Relaxed structures from a DFT study of an N vacancy near the interface of Si3N4 on the polar faces of GaN

They can include metastable forms and reference structures, such as a clean host or a free molecule. Learned potentials proposed many of the starting structures, and made any amorphous part.

A periodic cell (Ga75H21N145Si50, charge -2, net moment 1 μB), relaxed in r2SCAN:
291
Lattice="11.4786 0 0 -0.4415 11.4701 0 -0.2932 -0.2245 23.9293" pbc="T T T"
H 7.3 10.297 0.023
N 10.167 1.214 0.448
N 0.038 6.616 0.532
N 9.182 4.389 0.674
N 1.69 0.411 0.836
N 6.997 1.95 0.784
N 3.843 2.698 0.838
N 0.77 3.549 0.828
N 6.137 4.964 0.761
N 3.07 5.759 0.833
N 2.171 8.851 0.827
N 10.545 9.623 0.784
N 4.306 11.08 0.78
N 8.307 7.342 0.917
N 5.269 8.068 0.888
N 7.433 10.394 1.017
Ga 8.739 2.482 1.266
Ga 0.412 1.661 1.369
Ga 5.699 3.155 1.418
Ga 10.951 4.852 1.41
Ga 4.757 6.249 1.418
Ga 1.8 7.017 1.351
Ga 10.138 7.828 1.351
Ga 0.841 10.167 1.415
Ga 9.249 10.953 1.354
Ga 6.537 0.26 1.455
Ga 3.371 0.886 1.468
Ga 2.591 4.078 1.467
Ga 7.851 5.548 1.463
Ga 3.921 9.326 1.499
Ga 7.004 8.602 1.562
N 0.363 1.72 3.335
N 8.803 2.482 3.269
N 10.97 4.797 3.311
N 1.718 7.08 3.317
N 10.116 7.819 3.295
N 9.238 10.907 3.323
N 6.538 0.184 3.4
N 3.473 0.931 3.41
N 5.66 3.246 3.369
N 2.578 3.989 3.4
N 7.883 5.53 3.369
N 4.826 6.303 3.376
N 3.916 9.354 3.41
N 0.804 10.101 3.379
N 7.01 8.6 3.456
Ga 1.679 0.425 4.017
Ga 10.101 1.215 4.011
Ga 7.019 1.982 3.978
Ga 3.905 2.72 4.039
Ga 0.81 3.491 4.004
Ga 9.218 4.253 3.991
Ga 6.115 5.02 4.033
Ga 3.034 5.796 3.99
Ga -0.03 6.569 3.983
Ga 8.367 7.318 4.03
Ga 2.126 8.846 4.033
Ga 10.531 9.588 4.049
Ga 7.463 10.411 4.025
Ga 5.24 8.072 4.068
Ga 4.35 11.144 4.07
N 7.014 1.979 5.936
N 0.827 3.474 5.949
N 9.224 4.262 5.929
N 3.049 5.788 5.939
N 0.002 6.503 5.873
N 8.346 7.327 5.939
N 1.683 0.423 5.976
N 10.101 1.201 5.96
N 3.91 2.726 5.982
N 6.128 5.023 5.965
N 5.231 8.092 5.991
N 2.133 8.867 5.968
N 10.513 9.549 6.011
N 7.457 10.409 5.96
N 4.347 11.152 6.005
Ga 6.568 0.2 6.617
Ga 3.44 0.949 6.638
Ga 0.385 1.709 6.644
Ga 8.776 2.485 6.6
Ga 5.682 3.241 6.606
Ga 2.585 4.015 6.603
Ga 11.002 4.77 6.591
Ga 7.901 5.564 6.594
Ga 4.799 6.296 6.61
Ga 1.722 7.067 6.585
Ga 7.025 8.611 6.592
Ga 3.891 9.361 6.629
Ga 9.229 10.875 6.644
Ga 0.781 10.11 6.673
Ga 10.146 7.697 6.804
N 8.759 2.536 8.544
N 11.012 4.793 8.535
N 7.901 5.638 8.518
N 1.775 7.101 8.518
N 6.945 8.688 8.519
N 6.539 0.227 8.572
N 3.438 0.98 8.59
N 0.397 1.743 8.611
N 5.672 3.266 8.552
N 2.588 4.028 8.557
N 4.801 6.302 8.551
N 3.87 9.379 8.565
N 0.766 10.156 8.627
N 9.203 10.973 8.574
Ga -0.124 6.765 8.957
Ga 9.213 4.359 9.113
Ga 8.489 7.573 9.089
Ga 5.225 8.103 9.142
Ga 10.088 1.253 9.202
Ga 7 2.007 9.189
Ga 3.904 2.766 9.214
Ga 0.835 3.54 9.237
Ga 6.167 5.061 9.154
Ga 3.02 5.814 9.195
Ga 2.092 8.881 9.226
Ga 7.458 10.431 9.193
Ga 4.315 11.156 9.176
Ga 1.685 0.434 9.299
Ga 10.417 9.544 9.388
N 9.191 4.367 11.047
N -0.088 6.687 10.97
N 8.334 7.396 11.043
N 10.062 1.287 11.146
N 6.136 5.013 11.109
N 2.997 5.833 11.146
N 5.239 8.075 11.085
N 4.28 11.12 11.121
N 6.991 1.985 11.164
N 3.9 2.792 11.18
N 0.826 3.564 11.237
N 2.131 8.879 11.196
N 7.443 10.428 11.172
N 1.74 0.478 11.302
N 10.572 9.86 11.539
Ga 10.954 4.93 11.589
Ga 6.487 0.172 11.711
Ga 8.775 2.599 11.69
Ga 7.872 5.659 11.692
Ga 4.792 6.277 11.698
Ga 10.091 7.98 11.688
Ga 7.005 8.613 11.692
Ga 3.921 9.302 11.743
Ga 3.512 1.003 11.838
Ga 5.677 3.255 11.767
Ga 1.637 7.089 11.766
Ga 0.347 1.752 11.853
Ga 2.592 4.088 11.914
Ga 9.135 11.053 11.921
Ga 0.922 10.158 12.063
H 0.199 1.582 13.396
N 6.09 -0.026 13.541
H 3.92 1.196 13.473
N 8.928 2.962 13.556
N 10.791 5.21 13.556
N 8.066 5.781 13.631
N 4.998 6.113 13.603
N 9.99 7.81 13.62
N 6.979 8.293 13.596
N 1.393 7.141 13.722
N 2.946 4.274 13.8
N 4.059 8.681 13.752
N 5.572 3.161 13.854
H -0.012 4.541 13.944
N 8.993 0.029 13.971
N 1.609 9.832 14.001
H 6.542 3.394 14.094
Si 9.147 4.586 14.059
Si 8.4 7.422 14.129
H 4.26 9.622 14.125
Si -0.227 6.843 14.241
Si 5.495 7.617 14.186
Si 4.554 4.654 14.343
H 0.429 2.671 14.433
Si 5.511 1.318 14.514
Si 2.386 8.334 14.476
H 9.296 10.989 14.492
Si 6.93 11.197 14.629
Si 8.79 1.733 14.72
N 0.543 3.397 15.151
N 7.196 1.392 15.271
Si 2.167 3.9 15.258
Si 0.892 10.595 15.27
N 1.499 0.805 15.515
N 9.206 4.346 15.734
N 10.663 10.636 15.69
N 3.355 2.725 15.847
N 4.622 0.432 15.903
N 10.068 1.842 15.921
N 5.689 7.642 15.907
N 8.466 7.862 15.851
N 6.573 10.174 15.93
N -0.387 6.787 16.008
N 4.703 4.821 16.084
Si 10.603 3.463 16.159
N 2.797 8.029 16.178
Si -0.129 0.804 16.276
Si 3.003 1.164 16.282
H 9.055 5.14 16.34
N 1.949 5.244 16.4
Si 7.033 8.586 16.429
Si 9.803 7.583 16.885
Si 4.371 7.916 16.899
N 1.284 10.033 16.92
Si 5.251 10.855 16.91
H 6.389 2.024 17.031
Si 4.531 3.327 16.969
Si 0.495 5.749 17.142
Si 3.446 5.381 17.198
Si -0.37 10.198 17.308
N 4.243 9.562 17.541
N 11.064 4.203 17.608
Si 2.505 9.153 17.601
N 5.685 2.34 17.708
H 6.806 6.038 17.829
N 2.582 1.341 17.933
N 10.3 8.909 17.944
N -0.16 0.316 18.009
N 9.394 6.433 18.083
N 4.064 6.682 18.102
N 7.084 8.758 18.149
N 6.851 0.109 18.171
N 3.495 3.988 18.196
H 2.027 0.604 18.34
H 8.746 2.126 18.635
N 0.602 6.736 18.587
Si 7.924 5.983 18.784
Si 2.666 2.72 18.934
Si 7.366 10.349 18.876
Si 10.056 3.876 19.042
Si 5.913 1.263 19.14
N 9.631 2.196 19.132
N 8.348 4.417 19.324
N 2.106 8.832 19.341
Si 10.354 0.676 19.425
Si 10.563 6.502 19.365
N 8.972 10.66 19.51
Si 10.106 9.284 19.644
Si 6.499 8.114 19.713
Si 4.274 6.263 19.82
N 4.973 -0.074 19.948
Si 1.601 7.252 19.941
N 1.287 3.013 19.959
N 3.798 2.293 20.129
N 10.92 4.965 20.07
N 5.424 4.889 20.163
N 7.495 6.848 20.24
N 2.562 5.844 20.27
N 9.897 7.757 20.318
N 4.893 7.91 20.272
N 6.634 9.743 20.314
N 6.393 2.464 20.357
Si 7.111 4.027 20.429
N 2.14 0.303 20.509
Si 1.114 4.637 20.608
N -0.031 9.875 20.599
Si 1.716 10.047 20.584
Si 3.773 0.729 20.795
Si 4.891 3.355 20.753
Si 4.777 9.726 20.802
N 10.986 0.92 21.138
Si 1.127 1.583 21.052
H -0.389 10.691 21.112
Si 8.691 7.355 21.467
H 0.162 8.215 21.522
N 0.702 7.351 21.56
N 3.136 9.863 21.676
Si 7.255 10.081 21.915
N 8.361 0.27 22.154
N 7.364 4.285 22.165
N 0.768 4.812 22.315
N 8.199 8.732 22.312
N 4.519 3.621 22.412
N 9.543 6.009 22.356
N 5.527 10.134 22.401
H 7.57 0.8 22.54
N 4.079 0.924 22.47
Si 9.805 1.239 22.515
N 1.679 2.286 22.531
N 10.123 3.015 22.517
H 5.5 6.1 22.56
Si -0.165 6.222 22.651
Si 8.968 4.377 22.835
Si 5.789 4.704 22.948
Si 0.383 3.334 23.042
Si 4.051 10.814 22.964
Si 3.431 2.389 23.05
H 1.931 8.647 23.735
H 10.187 9.399 23.692
H 7.956 7.268 23.836
H 5.012 7.899 23.797

A periodic cell (Ga75H21N145Si50, charge -1), relaxed in r2SCAN:
291
Lattice="11.4786 0 0 -0.4415 11.4701 0 -0.2932 -0.2245 23.9293" pbc="T T T"
H 7.303 10.272 0.031
N 10.171 1.215 0.449
N 0.045 6.615 0.535
N 9.186 4.39 0.679
N 1.698 0.41 0.839
N 7.003 1.95 0.792
N 3.85 2.696 0.841
N 0.778 3.548 0.829
N 6.147 4.965 0.767
N 3.082 5.758 0.841
N 2.182 8.85 0.825
N 10.552 9.622 0.785
N 4.312 11.079 0.783
N 8.316 7.343 0.925
N 5.282 8.068 0.9
N 7.438 10.388 1.023
Ga 8.746 2.482 1.26
Ga 1.81 7.016 1.342
Ga 10.147 7.826 1.348
Ga 9.253 10.953 1.347
Ga 6.543 0.257 1.449
Ga 0.418 1.66 1.363
Ga 5.705 3.156 1.417
Ga 10.958 4.849 1.404
Ga 4.769 6.248 1.42
Ga 0.85 10.165 1.407
Ga 3.379 0.886 1.466
Ga 2.598 4.075 1.463
Ga 7.859 5.55 1.469
Ga 3.931 9.325 1.499
Ga 7.016 8.598 1.577
N 0.371 1.714 3.334
N 8.808 2.484 3.27
N 10.979 4.791 3.309
N 1.733 7.078 3.315
N 10.131 7.818 3.299
N 9.243 10.907 3.322
N 6.545 0.182 3.4
N 3.479 0.93 3.413
N 5.669 3.249 3.374
N 2.587 3.987 3.4
N 7.895 5.54 3.384
N 4.84 6.303 3.384
N 3.926 9.35 3.415
N 0.815 10.098 3.377
N 7.027 8.594 3.477
Ga 1.686 0.421 4.012
Ga 10.106 1.216 4.003
Ga 7.025 1.981 3.97
Ga 3.915 2.718 4.036
Ga 0.82 3.483 3.992
Ga 9.225 4.252 3.986
Ga 6.128 5.02 4.037
Ga 3.047 5.792 3.98
Ga -0.012 6.561 3.96
Ga 8.39 7.322 4.046
Ga 2.135 8.845 4.028
Ga 10.54 9.594 4.032
Ga 7.469 10.414 4.022
Ga 5.249 8.07 4.069
Ga 4.356 11.143 4.066
N 7.016 1.98 5.934
N 0.839 3.46 5.94
N 9.226 4.264 5.93
N 3.066 5.781 5.936
N 0.03 6.479 5.853
N 1.685 0.41 5.981
N 10.102 1.203 5.957
N 3.919 2.722 5.983
N 6.15 5.031 5.977
N 8.396 7.342 5.98
N 5.249 8.092 5.999
N 2.137 8.861 5.972
N 10.516 9.551 6.003
N 7.458 10.412 5.962
N 4.348 11.149 6.004
Ga 6.564 0.204 6.61
Ga 3.441 0.945 6.633
Ga 0.388 1.701 6.637
Ga 8.774 2.485 6.593
Ga 5.689 3.245 6.603
Ga 2.593 4.008 6.595
Ga 11.01 4.742 6.566
Ga 7.92 5.573 6.605
Ga 4.811 6.295 6.609
Ga 1.744 7.056 6.567
Ga 7.039 8.617 6.592
Ga 3.899 9.36 6.623
Ga 9.226 10.883 6.63
Ga 10.219 7.691 6.734
Ga 0.78 10.102 6.67
N 8.74 2.55 8.539
N 11.007 4.738 8.516
N 7.934 5.701 8.536
N 1.728 7.086 8.508
N 6.98 8.683 8.526
N 6.514 0.232 8.568
N 3.411 0.964 8.587
N 0.39 1.724 8.605
N 5.673 3.282 8.551
N 2.585 4.024 8.55
N 4.793 6.309 8.551
N 3.862 9.368 8.561
N 0.697 10.097 8.64
N 9.164 11.011 8.563
Ga -0.145 6.652 8.91
Ga 9.202 4.359 9.115
Ga 5.233 8.104 9.142
Ga 10.072 1.281 9.2
Ga 6.986 2.011 9.189
Ga 3.897 2.76 9.211
Ga 0.843 3.512 9.236
Ga 6.172 5.081 9.158
Ga 3.009 5.809 9.191
Ga 8.501 7.617 9.188
Ga 2.082 8.861 9.223
Ga 7.427 10.451 9.194
Ga 4.295 11.152 9.179
Ga 1.658 0.405 9.299
Ga 10.318 9.625 9.39
N -0.115 6.707 10.924
N 9.179 4.371 11.045
N 10.05 1.286 11.143
N 6.126 5.014 11.109
N 2.984 5.832 11.137
N 8.317 7.398 11.094
N 5.232 8.076 11.081
N 4.265 11.117 11.119
N 6.981 1.987 11.16
N 3.887 2.785 11.17
N 0.816 3.568 11.232
N 2.121 8.872 11.184
N 7.423 10.432 11.17
N 1.716 0.465 11.286
N 10.544 9.838 11.475
Ga 10.943 4.936 11.581
Ga 6.466 0.179 11.714
Ga 8.763 2.601 11.692
Ga 7.854 5.65 11.714
Ga 4.779 6.279 11.699
Ga 10.076 7.965 11.724
Ga 6.983 8.624 11.715
Ga 3.91 9.301 11.743
Ga 5.66 3.249 11.765
Ga 1.623 7.086 11.754
Ga 3.488 0.996 11.851
Ga 0.337 1.75 11.851
Ga 2.587 4.085 11.914
Ga 9.112 11.056 11.92
Ga 0.909 10.148 12.046
H 0.199 1.563 13.391
N 6.088 -0.008 13.545
H 3.838 1.168 13.453
N 10.788 5.217 13.543
N 8.928 2.964 13.552
N 8.063 5.782 13.64
N 4.996 6.114 13.599
N 9.988 7.818 13.634
N 6.971 8.298 13.607
N 1.384 7.139 13.706
N 4.05 8.685 13.744
N 2.945 4.278 13.794
N 5.569 3.153 13.855
H -0.013 4.546 13.931
N 9.001 0.021 13.957
N 1.581 9.827 13.981
H 6.541 3.392 14.084
Si 9.147 4.587 14.063
Si 8.392 7.424 14.142
H 4.249 9.624 14.123
Si -0.227 6.842 14.249
Si 5.485 7.619 14.192
Si 4.551 4.655 14.346
H 0.432 2.672 14.432
Si 5.544 1.329 14.545
Si 2.375 8.335 14.468
H 9.301 10.986 14.492
Si 6.935 11.191 14.626
Si 8.803 1.733 14.717
N 0.542 3.406 15.14
N 7.216 1.389 15.276
Si 2.166 3.903 15.257
Si 0.886 10.597 15.262
N 1.501 0.807 15.51
N 9.212 4.346 15.733
N 10.658 10.642 15.684
N 3.356 2.73 15.843
N 4.631 0.444 15.902
N 10.077 1.844 15.913
N 5.684 7.645 15.907
N 8.462 7.86 15.857
N 6.574 10.175 15.928
N -0.388 6.787 16.009
N 4.702 4.824 16.083
Si 10.609 3.466 16.16
N 2.792 8.034 16.166
Si -0.124 0.806 16.279
Si 3.005 1.169 16.279
H 9.052 5.135 16.344
N 1.949 5.248 16.395
Si 7.029 8.587 16.435
Si 9.801 7.582 16.89
Si 4.364 7.919 16.897
N 1.279 10.03 16.907
Si 5.253 10.858 16.914
H 6.402 2.039 17.046
Si 4.531 3.331 16.972
Si 0.496 5.749 17.145
Si 3.443 5.383 17.198
Si -0.374 10.198 17.303
N 4.237 9.567 17.532
N 11.069 4.202 17.608
Si 2.5 9.157 17.598
N 5.685 2.347 17.713
H 6.807 6.039 17.832
N 2.585 1.343 17.929
N 10.298 8.91 17.942
N -0.158 0.316 18.006
N 9.395 6.431 18.084
N 4.057 6.687 18.099
N 6.849 0.111 18.172
N 3.492 3.991 18.195
N 7.081 8.76 18.151
H 2.035 0.603 18.339
N 0.602 6.738 18.586
H 8.741 2.129 18.651
Si 7.924 5.984 18.788
Si 2.668 2.721 18.935
Si 7.366 10.351 18.879
Si 10.059 3.877 19.044
Si 5.911 1.265 19.145
N 9.635 2.197 19.13
N 8.351 4.417 19.328
N 2.105 8.836 19.337
Si 10.356 0.677 19.424
Si 10.564 6.502 19.368
N 8.974 10.662 19.509
Si 10.107 9.286 19.646
Si 6.5 8.115 19.716
Si 4.274 6.265 19.821
Si 1.603 7.255 19.94
N 4.975 -0.075 19.95
N 1.291 3.014 19.961
N 3.805 2.292 20.126
N 10.924 4.966 20.071
N 5.425 4.891 20.165
N 7.497 6.85 20.243
N 2.562 5.846 20.27
N 9.898 7.759 20.318
N 4.893 7.911 20.271
N 6.637 9.744 20.318
N 6.397 2.464 20.362
Si 7.114 4.028 20.431
N 2.142 0.305 20.508
Si 1.119 4.64 20.608
N -0.03 9.876 20.6
Si 1.717 10.049 20.584
Si 3.775 0.729 20.796
Si 4.894 3.357 20.756
Si 4.779 9.725 20.804
N 10.989 0.922 21.138
Si 1.131 1.584 21.053
H -0.388 10.692 21.114
Si 8.693 7.358 21.47
H 0.163 8.217 21.522
N 0.704 7.353 21.56
N 3.136 9.862 21.678
Si 7.257 10.082 21.918
N 8.364 0.271 22.156
N 7.367 4.287 22.169
N 0.773 4.813 22.316
N 8.202 8.733 22.318
N 4.524 3.621 22.416
N 9.547 6.012 22.36
N 5.529 10.132 22.404
H 7.57 0.805 22.53
N 4.082 0.923 22.472
Si 9.807 1.241 22.51
N 1.683 2.286 22.533
N 10.126 3.017 22.521
H 5.502 6.102 22.568
Si -0.161 6.223 22.649
Si 8.971 4.38 22.836
Si 5.794 4.705 22.949
Si 0.388 3.335 23.041
Si 4.052 10.813 22.964
Si 3.436 2.389 23.05
H 1.945 8.648 23.733
H 10.192 9.395 23.694
H 7.96 7.272 23.845
H 5.032 7.901 23.811

A periodic cell (Ga75H21N145Si50, charge -1), relaxed in r2SCAN:
291
Lattice="11.4786 0 0 -0.4415 11.4701 0 -0.2932 -0.2245 23.9293" pbc="T T T"
H 7.258 10.353 0.013
N 10.151 1.223 0.451
N 0.018 6.622 0.542
N 9.174 4.393 0.68
N 6.981 1.959 0.792
N 3.823 2.707 0.839
N 0.749 3.559 0.839
N 6.11 4.971 0.756
N 2.141 8.853 0.843
N 10.523 9.629 0.786
N 4.29 11.086 0.781
N 1.667 0.421 0.852
N 3.033 5.771 0.862
N 8.283 7.346 0.912
N 5.235 8.073 0.873
N 7.411 10.412 1.007
Ga 8.726 2.487 1.262
Ga 10.115 7.833 1.345
Ga 9.228 10.963 1.343
Ga 0.389 1.674 1.376
Ga 5.678 3.162 1.411
Ga 10.937 4.869 1.427
Ga 7.828 5.545 1.444
Ga 4.729 6.256 1.41
Ga 1.762 7.024 1.381
Ga 0.816 10.176 1.416
Ga 6.516 0.271 1.458
Ga 3.355 0.893 1.463
Ga 2.568 4.08 1.474
Ga 6.972 8.618 1.523
Ga 3.895 9.334 1.493
N 0.339 1.737 3.349
N 8.787 2.483 3.275
N 10.95 4.829 3.343
N 10.075 7.831 3.296
N 9.215 10.915 3.318
N 6.519 0.189 3.404
N 3.453 0.937 3.409
N 5.634 3.243 3.365
N 2.549 3.996 3.413
N 7.849 5.514 3.35
N 4.789 6.309 3.374
N 1.662 7.085 3.36
N 6.966 8.617 3.421
N 3.884 9.362 3.408
N 0.779 10.112 3.386
Ga 1.66 0.441 4.008
Ga 10.081 1.215 4.017
Ga 7 1.987 3.971
Ga 3.88 2.725 4.036
Ga 0.781 3.508 4.02
Ga 9.197 4.254 3.986
Ga 6.076 5.017 4.011
Ga 2.997 5.804 3.994
Ga -0.09 6.604 4.041
Ga 8.302 7.315 3.959
Ga 5.207 8.078 4.048
Ga 2.1 8.857 4.036
Ga 10.504 9.601 4.034
Ga 7.444 10.414 4.011
Ga 4.329 11.151 4.065
N 8.221 7.291 5.849
N 7.003 1.978 5.936
N 9.208 4.256 5.931
N 6.068 5.007 5.944
N 1.669 0.448 5.971
N 10.09 1.187 5.978
N 3.879 2.735 5.981
N 0.785 3.516 5.973
N 2.988 5.809 5.951
N -0.112 6.597 5.979
N 5.19 8.092 5.976
N 2.115 8.879 5.975
N 10.499 9.551 6.004
N 7.455 10.401 5.958
N 4.338 11.159 6.005
Ga 7.842 5.517 6.536
Ga 6.974 8.608 6.55
Ga 6.567 0.195 6.607
Ga 3.433 0.958 6.634
Ga 0.371 1.732 6.646
Ga 8.768 2.474 6.598
Ga 5.656 3.227 6.597
Ga 2.56 4.027 6.61
Ga 10.964 4.816 6.632
Ga 4.759 6.296 6.595
Ga 1.671 7.096 6.607
Ga 3.878 9.37 6.62
Ga 9.922 7.758 6.731
Ga 0.783 10.136 6.651
Ga 9.229 10.858 6.657
N 8.798 2.476 8.546
N 5.677 3.229 8.545
N 7.853 5.511 8.468
N 4.785 6.293 8.54
N 1.735 7.137 8.54
N 7.01 8.624 8.491
N 6.596 0.189 8.566
N 3.484 0.993 8.585
N 0.404 1.772 8.616
N 2.582 4.039 8.566
N 10.998 4.923 8.576
N 3.933 9.372 8.556
N 0.904 10.228 8.598
N 9.307 10.817 8.616
Ga 8.456 7.345 8.899
Ga 9.231 4.314 9.111
Ga 6.127 5.017 9.146
Ga 5.265 8.08 9.131
Ga 10.123 1.18 9.209
Ga 7.022 1.981 9.187
Ga 3.91 2.774 9.22
Ga 0.818 3.588 9.244
Ga 3.002 5.828 9.199
Ga -0.096 6.915 9.205
Ga 2.171 8.904 9.233
Ga 7.506 10.373 9.189
Ga 4.356 11.156 9.172
Ga 1.741 0.496 9.299
Ga 10.721 9.533 9.405
N 8.434 7.404 10.905
N 9.227 4.344 11.04
N 10.091 1.258 11.146
N 6.176 5.007 11.096
N 3.031 5.824 11.148
N -0.023 6.64 11.115
N 5.284 8.056 11.069
N 4.314 11.111 11.112
N 7.017 1.969 11.158
N 3.929 2.789 11.18
N 0.852 3.545 11.242
N 2.179 8.863 11.2
N 7.477 10.402 11.159
N 1.771 0.468 11.298
N 10.618 9.821 11.479
Ga 10.985 4.883 11.644
Ga 7.926 5.662 11.647
Ga 7.064 8.576 11.647
Ga 6.521 0.153 11.709
Ga 8.8 2.576 11.687
Ga 4.829 6.262 11.694
Ga 10.14 7.948 11.725
Ga 3.973 9.293 11.746
Ga 3.547 0.996 11.848
Ga 5.709 3.246 11.772
Ga 1.707 7.075 11.829
Ga 0.377 1.733 11.857
Ga 2.619 4.076 11.919
Ga 9.168 11.023 11.908
Ga 0.977 10.145 12.065
H 0.221 1.557 13.396
N 6.116 -0.032 13.537
H 3.919 1.176 13.464
N 8.956 2.954 13.547
N 10.811 5.199 13.589
N 8.106 5.785 13.585
N 5.025 6.103 13.596
N 10.014 7.817 13.634
N 7.011 8.272 13.556
N 4.086 8.679 13.745
N 2.959 4.276 13.802
N 1.424 7.138 13.756
N 5.593 3.152 13.855
N 9.025 0.011 13.956
H 0 4.532 14.001
N 1.624 9.831 13.994
H 6.56 3.39 14.1
Si 9.163 4.579 14.058
Si 8.422 7.417 14.131
H 4.295 9.618 14.12
Si 5.522 7.61 14.175
Si 4.569 4.65 14.346
Si -0.202 6.837 14.259
H 0.448 2.661 14.448
Si 5.551 1.312 14.523
Si 2.413 8.339 14.49
H 9.325 10.979 14.492
Si 6.96 11.185 14.623
Si 8.82 1.723 14.711
N 0.557 3.39 15.161
N 7.23 1.382 15.263
Si 2.181 3.899 15.265
Si 0.91 10.594 15.27
N 1.519 0.803 15.513
N 9.204 4.336 15.732
N 10.681 10.635 15.686
N 3.372 2.727 15.845
N 8.477 7.851 15.849
N 4.647 0.435 15.897
N 10.087 1.836 15.916
N 5.708 7.645 15.895
N 6.598 10.17 15.927
N -0.376 6.784 16.017
N 4.716 4.823 16.084
Si 10.609 3.46 16.165
N 2.819 8.032 16.181
Si -0.108 0.801 16.28
Si 3.023 1.165 16.28
H 9.05 5.127 16.343
N 1.959 5.245 16.403
Si 7.05 8.583 16.435
Si 9.812 7.578 16.891
Si 4.393 7.917 16.899
N 1.3 10.025 16.916
Si 5.273 10.856 16.91
H 6.41 2.032 17.042
Si 4.544 3.33 16.973
Si 3.458 5.384 17.2
Si 0.505 5.745 17.151
Si -0.356 10.193 17.307
N 4.263 9.564 17.539
N 11.068 4.203 17.61
Si 2.525 9.155 17.607
N 5.697 2.342 17.711
H 6.814 6.035 17.831
N 2.595 1.342 17.929
N 10.309 8.907 17.942
N -0.146 0.311 18.008
N 9.399 6.43 18.086
N 4.081 6.685 18.101
N 6.859 0.11 18.172
N 3.504 3.99 18.196
N 7.093 8.756 18.151
H 2.044 0.603 18.338
H 8.751 2.125 18.634
N 0.609 6.735 18.593
Si 7.929 5.981 18.788
Si 2.673 2.722 18.933
Si 7.374 10.349 18.879
Si 10.06 3.875 19.047
Si 5.918 1.263 19.145
N 9.639 2.194 19.125
N 8.353 4.416 19.332
N 2.115 8.834 19.342
Si 10.361 0.674 19.422
Si 10.568 6.5 19.371
N 8.98 10.659 19.507
Si 10.111 9.283 19.644
Si 6.504 8.114 19.716
Si 4.281 6.265 19.824
Si 1.607 7.255 19.946
N 4.978 -0.074 19.951
N 1.296 3.015 19.962
N 3.808 2.29 20.123
N 10.926 4.964 20.075
N 5.429 4.889 20.168
N 7.499 6.848 20.243
N 2.569 5.847 20.274
N 9.901 7.758 20.319
N 4.897 7.912 20.276
N 6.639 9.743 20.316
N 6.398 2.463 20.364
Si 7.113 4.028 20.434
N 2.142 0.307 20.509
Si 1.12 4.639 20.614
N -0.026 9.876 20.598
Si 1.72 10.051 20.584
Si 3.775 0.731 20.795
Si 4.894 3.355 20.755
Si 4.781 9.728 20.803
N 10.987 0.923 21.138
Si 1.128 1.586 21.054
H -0.386 10.69 21.113
Si 8.693 7.357 21.468
H 0.164 8.218 21.526
N 0.704 7.354 21.567
N 3.138 9.866 21.678
Si 7.258 10.08 21.917
N 8.361 0.271 22.149
N 7.358 4.29 22.172
N 0.768 4.815 22.322
N 8.202 8.732 22.316
N 4.508 3.626 22.411
N 9.543 6.011 22.359
N 5.528 10.139 22.404
H 7.563 0.807 22.511
N 4.075 0.93 22.473
Si 9.801 1.245 22.509
N 1.669 2.288 22.538
N 10.116 3.019 22.519
H 5.491 6.109 22.556
Si -0.167 6.225 22.654
Si 8.963 4.381 22.837
Si 5.777 4.711 22.94
Si 3.42 2.395 23.049
Si 0.374 3.339 23.047
Si 4.048 10.819 22.962
H 10.166 9.402 23.695
H 7.943 7.27 23.83
H 4.963 7.899 23.782
H 1.895 8.63 23.751
